Relaxed surfaces of Fe2Sb (P-3m1)

Miller indices refer to the conventional cell with roughly a = 5.4 Å, c = 11.1 Å. A slab's termination, or an adsorbate's site, needn't be the most stable one. Unless it was free, the lattice is the bulk crystal's, which may come from another functional.

A (0001) slab (24 Fe and 12 Sb atoms, net moment 59.8 μB), relaxed in RPBE with the first 19 atoms held:
36
Lattice="5.5185 0 0 0 9.5583 0 0 0 25.3458" pbc="T T F"
Sb 0 6.298 5.914
Sb 2.759 8.008 6.097
Sb 0 3.107 6.198
Sb 0 0.037 7.98
Sb 2.759 4.74 8.008
Fe 2.759 0.107 8.22
Fe 1.287 7.099 8.24
Fe 4.232 7.099 8.24
Fe 1.507 2.336 8.264
Fe 4.011 2.336 8.264
Fe 0 4.911 8.28
Fe 1.358 0.784 10.37
Fe 4.161 0.784 10.37
Sb 0 3.186 10.395
Fe 2.759 3.211 10.37
Fe 1.401 5.563 10.37
Fe 4.117 5.563 10.37
Fe 0 7.99 10.37
Sb 2.759 7.965 10.395
Fe 0 1.529 12.595
Sb 2.759 1.601 12.599
Fe 1.44 4.014 12.609
Fe 4.078 4.014 12.609
Fe 2.759 6.295 12.582
Sb 0 6.366 12.598
Fe 1.324 8.801 12.578
Fe 4.195 8.801 12.578
Fe 1.53 7.276 14.637
Fe 3.988 7.276 14.637
Fe 1.243 2.452 14.704
Fe 4.275 2.452 14.704
Fe 0 4.611 14.676
Fe 2.759 9.425 14.686
Sb 2.759 4.804 15.144
Sb 0 9.541 15.093
Sb 2.759 1.611 16.707

A (0001) slab (24 Fe and 12 Sb atoms, net moment 59.9 μB), relaxed in RPBE with the first 17 atoms held:
36
Lattice="5.5185 0 0 0 9.5583 0 0 0 25.3458" pbc="T T F"
Sb 2.759 1.616 6.123
Sb 2.759 4.8 7.704
Sb 0 9.546 7.744
Fe 1.248 2.455 8.134
Fe 4.27 2.455 8.134
Fe 2.759 9.425 8.138
Fe 0 4.625 8.159
Fe 1.517 7.266 8.179
Fe 4.001 7.266 8.179
Fe 0 1.568 10.227
Fe 1.401 3.995 10.227
Fe 4.117 3.995 10.227
Fe 2.759 6.347 10.227
Fe 1.358 8.774 10.227
Fe 4.161 8.774 10.227
Sb 2.759 1.593 10.252
Sb 0 6.372 10.252
Fe 2.759 3.229 12.434
Fe 1.425 5.55 12.438
Fe 4.094 5.55 12.438
Fe 1.342 0.776 12.475
Fe 4.176 0.776 12.475
Sb 0 3.18 12.459
Fe 0 8.018 12.469
Sb 2.759 7.97 12.465
Fe 0 4.922 14.547
Fe 2.759 0.105 14.633
Fe 1.514 2.334 14.574
Fe 4.004 2.334 14.574
Fe 1.286 7.095 14.597
Fe 4.233 7.095 14.597
Sb 2.759 4.739 14.813
Sb 0 0.036 14.879
Sb 0 3.117 16.63
Sb 2.759 7.993 16.746
Sb 0 6.298 16.921

A (0001) slab with H added as an adsorbate (48 Fe, 1 H and 24 Sb atoms, net moment 120.1 μB), relaxed in RPBE with the first 38 atoms held:
73
Lattice="5.5185 9.5583 0 -5.5185 9.5583 0 0 0 25.3458" pbc="T T F"
Sb 0 6.298 5.914
Sb 0 15.856 5.914
Sb -2.759 8.008 6.097
Sb 2.759 8.008 6.097
Sb 0 3.107 6.198
Sb 0 12.665 6.198
Sb 0 0.037 7.98
Sb 0 9.595 7.98
Sb -2.759 14.299 8.008
Sb 2.759 14.299 8.008
Fe -1.287 7.099 8.24
Fe 1.287 7.099 8.24
Fe -2.759 9.665 8.22
Fe 2.759 9.665 8.22
Fe -1.287 16.658 8.24
Fe 1.287 16.658 8.24
Fe 0 4.911 8.28
Fe -4.011 11.895 8.264
Fe -1.507 11.895 8.264
Fe 1.507 11.895 8.264
Fe 4.011 11.895 8.264
Fe 0 14.47 8.28
Sb 0 3.186 10.395
Fe -1.401 5.563 10.37
Fe 1.401 5.563 10.37
Sb -2.759 7.965 10.395
Fe 0 7.99 10.37
Sb 2.759 7.965 10.395
Fe -4.161 10.342 10.37
Fe -1.358 10.342 10.37
Fe 1.358 10.342 10.37
Fe 4.161 10.342 10.37
Sb 0 12.744 10.395
Fe -2.759 12.769 10.37
Fe 2.759 12.769 10.37
Fe -1.401 15.122 10.37
Fe 1.401 15.122 10.37
Fe 0 17.549 10.37
Sb 0 6.371 12.52
Fe 0 1.53 12.593
Fe -1.406 4.018 12.637
Fe 1.406 4.018 12.637
Fe -2.741 6.309 12.604
Fe 2.741 6.309 12.604
Fe -4.196 8.802 12.575
Fe -1.342 8.77 12.611
Fe 1.342 8.77 12.611
Fe 4.196 8.802 12.575
Fe 0 11.059 12.582
Sb -2.764 11.157 12.598
Sb 2.764 11.157 12.598
Fe -1.462 13.582 12.594
Fe 1.462 13.582 12.594
Sb 0 15.929 12.608
Fe -3.934 7.276 14.628
Fe 3.934 7.276 14.628
Fe -1.23 2.503 14.699
Fe 1.23 2.503 14.699
Fe 0 4.763 14.731
Fe -1.409 7.202 14.694
Fe 1.409 7.202 14.694
Fe -2.724 9.4 14.683
Fe 2.724 9.4 14.683
Fe -1.244 12.005 14.69
Fe 1.244 12.005 14.69
Fe 0 14.146 14.654
Sb 0 9.576 15.096
Sb -2.725 14.337 15.143
Sb 2.725 14.337 15.143
Sb 0 19.106 15.073
H 0 6.394 15.536
Sb -2.775 11.166 16.689
Sb 2.775 11.166 16.689

A (0001) slab with H added as an adsorbate (48 Fe, 1 H and 24 Sb atoms, net moment 119.7 μB), relaxed in RPBE with the first 38 atoms held:
73
Lattice="5.5185 9.5583 0 -5.5185 9.5583 0 0 0 25.3458" pbc="T T F"
Sb 0 6.298 5.914
Sb 0 15.856 5.914
Sb -2.759 8.008 6.097
Sb 2.759 8.008 6.097
Sb 0 3.107 6.198
Sb 0 12.665 6.198
Sb 0 0.037 7.98
Sb 0 9.595 7.98
Sb -2.759 14.299 8.008
Sb 2.759 14.299 8.008
Fe -1.287 7.099 8.24
Fe 1.287 7.099 8.24
Fe -2.759 9.665 8.22
Fe 2.759 9.665 8.22
Fe -1.287 16.658 8.24
Fe 1.287 16.658 8.24
Fe 0 4.911 8.28
Fe -4.011 11.895 8.264
Fe -1.507 11.895 8.264
Fe 1.507 11.895 8.264
Fe 4.011 11.895 8.264
Fe 0 14.47 8.28
Sb 0 3.186 10.395
Fe -1.401 5.563 10.37
Fe 1.401 5.563 10.37
Sb -2.759 7.965 10.395
Fe 0 7.99 10.37
Sb 2.759 7.965 10.395
Fe -4.161 10.342 10.37
Fe -1.358 10.342 10.37
Fe 1.358 10.342 10.37
Fe 4.161 10.342 10.37
Sb 0 12.744 10.395
Fe -2.759 12.769 10.37
Fe 2.759 12.769 10.37
Fe -1.401 15.122 10.37
Fe 1.401 15.122 10.37
Fe 0 17.549 10.37
Fe 0 1.536 12.597
Fe -1.439 4.017 12.594
Fe 1.439 4.017 12.594
Fe -2.76 6.292 12.572
Fe 2.76 6.292 12.572
Sb 0 6.367 12.585
Fe -4.19 8.798 12.58
Fe -1.317 8.804 12.562
Fe 1.317 8.804 12.562
Fe 4.19 8.798 12.58
Fe 0 11.099 12.608
Sb -2.759 11.159 12.605
Sb 2.759 11.159 12.605
Fe -1.447 13.571 12.613
Fe 1.447 13.571 12.613
Sb 0 15.917 12.614
Fe -3.978 7.284 14.639
Fe -1.53 7.274 14.612
Fe 1.53 7.274 14.612
Fe 3.978 7.284 14.639
Fe -1.247 2.46 14.709
Fe 1.247 2.46 14.709
Fe 0 4.61 14.652
Fe -2.746 9.434 14.691
Fe 2.746 9.434 14.691
Fe 0 14.147 14.71
Fe -1.267 11.993 14.751
Fe 1.267 11.993 14.751
Sb -2.736 4.819 15.121
Sb 2.736 4.819 15.121
Sb 0 9.509 15.07
Sb 0 19.103 15.08
H -0.001 12.699 15.747
Sb -2.832 11.129 16.731
Sb 2.832 11.129 16.731

A (0001) slab with H added as an adsorbate (48 Fe, 1 H and 24 Sb atoms, net moment 119.6 μB), relaxed in RPBE with the first 34 atoms held:
73
Lattice="5.5185 9.5583 0 -5.5185 9.5583 0 0 0 25.3458" pbc="T T F"
Sb -2.759 11.174 6.123
Sb 2.759 11.174 6.123
Sb -2.759 4.8 7.704
Sb 2.759 4.8 7.704
Sb 0 9.546 7.744
Sb 0 19.105 7.744
Fe -1.248 2.455 8.134
Fe 1.248 2.455 8.134
Fe -2.759 9.425 8.138
Fe 2.759 9.425 8.138
Fe -1.248 12.013 8.134
Fe 1.248 12.013 8.134
Fe 0 4.625 8.159
Fe -4.001 7.266 8.179
Fe -1.517 7.266 8.179
Fe 1.517 7.266 8.179
Fe 4.001 7.266 8.179
Fe 0 14.183 8.159
Fe 0 1.568 10.227
Fe -1.401 3.995 10.227
Fe 1.401 3.995 10.227
Fe -2.759 6.347 10.227
Fe 2.759 6.347 10.227
Fe -4.161 8.774 10.227
Fe -1.358 8.774 10.227
Fe 1.358 8.774 10.227
Fe 4.161 8.774 10.227
Fe 0 11.126 10.227
Fe -1.401 13.553 10.227
Fe 1.401 13.553 10.227
Sb 0 6.372 10.252
Sb -2.759 11.151 10.252
Sb 2.759 11.151 10.252
Sb 0 15.931 10.252
Fe -1.419 5.554 12.439
Fe 1.421 5.552 12.426
Fe -2.759 12.796 12.426
Fe 2.759 12.788 12.43
Fe -1.421 15.111 12.426
Fe 1.419 15.113 12.439
Sb 0.002 3.179 12.464
Sb -2.759 7.973 12.466
Fe 0.001 8.02 12.457
Sb 2.759 7.968 12.466
Fe -4.183 10.331 12.467
Fe -1.335 10.331 12.467
Fe 1.345 10.333 12.46
Fe 4.174 10.333 12.46
Sb -0.002 12.737 12.464
Fe -0.001 17.579 12.457
Fe -0.001 4.908 14.558
Fe -1.29 7.101 14.603
Fe 1.274 7.089 14.591
Fe 2.759 9.679 14.617
Fe -4.014 11.895 14.607
Fe -1.505 11.895 14.607
Fe 1.511 11.894 14.582
Fe 4.008 11.894 14.582
Fe 0.001 14.467 14.558
Fe -1.274 16.647 14.591
Fe 1.29 16.659 14.603
Fe -2.759 9.663 14.658
Sb 0.018 9.584 14.845
Sb 5.501 9.584 14.845
Sb -2.759 14.317 14.768
Sb 2.759 14.299 14.789
H -2.76 11.159 15.615
Sb -0.043 3.127 16.652
Sb 2.759 8.01 16.72
Sb 0.043 12.685 16.652
Sb -2.759 7.964 16.759
Sb -0.001 6.292 16.927
Sb 0.001 15.85 16.927

A (0001) slab with Cl added as an adsorbate (1 Cl, 48 Fe and 24 Sb atoms, net moment 120.2 μB), relaxed in RPBE with the first 38 atoms held:
73
Lattice="5.5185 9.5583 0 -5.5185 9.5583 0 0 0 25.3458" pbc="T T F"
Sb 0 6.298 5.914
Sb 0 15.856 5.914
Sb -2.759 8.008 6.097
Sb 2.759 8.008 6.097
Sb 0 3.107 6.198
Sb 0 12.665 6.198
Sb 0 0.037 7.98
Sb 0 9.595 7.98
Sb -2.759 14.299 8.008
Sb 2.759 14.299 8.008
Fe -1.287 7.099 8.24
Fe 1.287 7.099 8.24
Fe -2.759 9.665 8.22
Fe 2.759 9.665 8.22
Fe -1.287 16.658 8.24
Fe 1.287 16.658 8.24
Fe 0 4.911 8.28
Fe -4.011 11.895 8.264
Fe -1.507 11.895 8.264
Fe 1.507 11.895 8.264
Fe 4.011 11.895 8.264
Fe 0 14.47 8.28
Sb 0 3.186 10.395
Fe -1.401 5.563 10.37
Fe 1.401 5.563 10.37
Sb -2.759 7.965 10.395
Fe 0 7.99 10.37
Sb 2.759 7.965 10.395
Fe -4.161 10.342 10.37
Fe -1.358 10.342 10.37
Fe 1.358 10.342 10.37
Fe 4.161 10.342 10.37
Sb 0 12.744 10.395
Fe -2.759 12.769 10.37
Fe 2.759 12.769 10.37
Fe -1.401 15.122 10.37
Fe 1.401 15.122 10.37
Fe 0 17.549 10.37
Fe 0 1.526 12.594
Fe -1.409 4.013 12.64
Fe 1.409 4.013 12.64
Fe -2.745 6.324 12.613
Fe 2.745 6.324 12.613
Sb 0 6.37 12.589
Fe -4.193 8.801 12.58
Fe -1.347 8.773 12.607
Fe 1.347 8.773 12.607
Fe 4.193 8.801 12.58
Fe 0 11.054 12.551
Sb -2.761 11.159 12.589
Sb 2.761 11.159 12.589
Fe -1.462 13.593 12.572
Fe 1.462 13.593 12.572
Sb 0 15.935 12.587
Fe -3.982 7.27 14.633
Fe 3.982 7.27 14.633
Fe -1.234 12.031 14.647
Fe 1.234 12.031 14.647
Fe 0 14.18 14.63
Fe -1.246 2.455 14.706
Fe 1.246 2.455 14.706
Fe -1.504 7.274 14.732
Fe 1.504 7.274 14.732
Fe -2.754 9.433 14.686
Fe 2.754 9.433 14.686
Fe 0 4.631 14.766
Sb 0 9.642 15.041
Sb -2.683 14.312 15.106
Sb 2.683 14.312 15.106
Sb 0 19.1 15.101
Cl 0 6.406 16.518
Sb -2.714 11.202 16.687
Sb 2.714 11.202 16.687

A (0001) slab (48 Fe and 24 Sb atoms, net moment 120.1 μB), relaxed in RPBE with the first 38 atoms held:
72
Lattice="5.5185 9.5583 0 -5.5185 9.5583 0 0 0 25.3458" pbc="T T F"
Sb 0 6.298 5.914
Sb 0 15.856 5.914
Sb -2.759 8.008 6.097
Sb 2.759 8.008 6.097
Sb 0 3.107 6.198
Sb 0 12.665 6.198
Sb 0 0.037 7.98
Sb 0 9.595 7.98
Sb -2.759 14.299 8.008
Sb 2.759 14.299 8.008
Fe -1.287 7.099 8.24
Fe 1.287 7.099 8.24
Fe -2.759 9.665 8.22
Fe 2.759 9.665 8.22
Fe -1.287 16.658 8.24
Fe 1.287 16.658 8.24
Fe 0 4.911 8.28
Fe -4.011 11.895 8.264
Fe -1.507 11.895 8.264
Fe 1.507 11.895 8.264
Fe 4.011 11.895 8.264
Fe 0 14.47 8.28
Sb 0 3.186 10.395
Fe -1.401 5.563 10.37
Fe 1.401 5.563 10.37
Sb -2.759 7.965 10.395
Fe 0 7.99 10.37
Sb 2.759 7.965 10.395
Fe -4.161 10.342 10.37
Fe -1.358 10.342 10.37
Fe 1.358 10.342 10.37
Fe 4.161 10.342 10.37
Sb 0 12.744 10.395
Fe -2.759 12.769 10.37
Fe 2.759 12.769 10.37
Fe -1.401 15.122 10.37
Fe 1.401 15.122 10.37
Fe 0 17.549 10.37
Fe 0 1.527 12.592
Fe -1.439 4.014 12.611
Fe 1.439 4.014 12.611
Fe -2.76 6.295 12.582
Fe 2.76 6.295 12.582
Sb 0 6.367 12.595
Fe -4.197 8.802 12.575
Fe -1.328 8.799 12.582
Fe 1.328 8.799 12.582
Fe 4.197 8.802 12.575
Fe 0 11.082 12.592
Sb -2.76 11.159 12.596
Sb 2.76 11.159 12.596
Fe -1.437 13.572 12.61
Fe 1.437 13.572 12.61
Sb 0 15.927 12.597
Fe -3.985 7.278 14.635
Fe -1.527 7.272 14.636
Fe 1.527 7.272 14.636
Fe 3.985 7.278 14.635
Fe -1.244 2.454 14.702
Fe 1.244 2.454 14.702
Fe 0 4.615 14.675
Fe -2.758 9.427 14.684
Fe 2.758 9.427 14.684
Fe -1.241 12.013 14.702
Fe 1.241 12.013 14.702
Fe 0 14.169 14.677
Sb -2.76 4.803 15.146
Sb 2.76 4.803 15.146
Sb 0 9.54 15.095
Sb 0 19.101 15.089
Sb -2.755 11.175 16.701
Sb 2.755 11.175 16.701
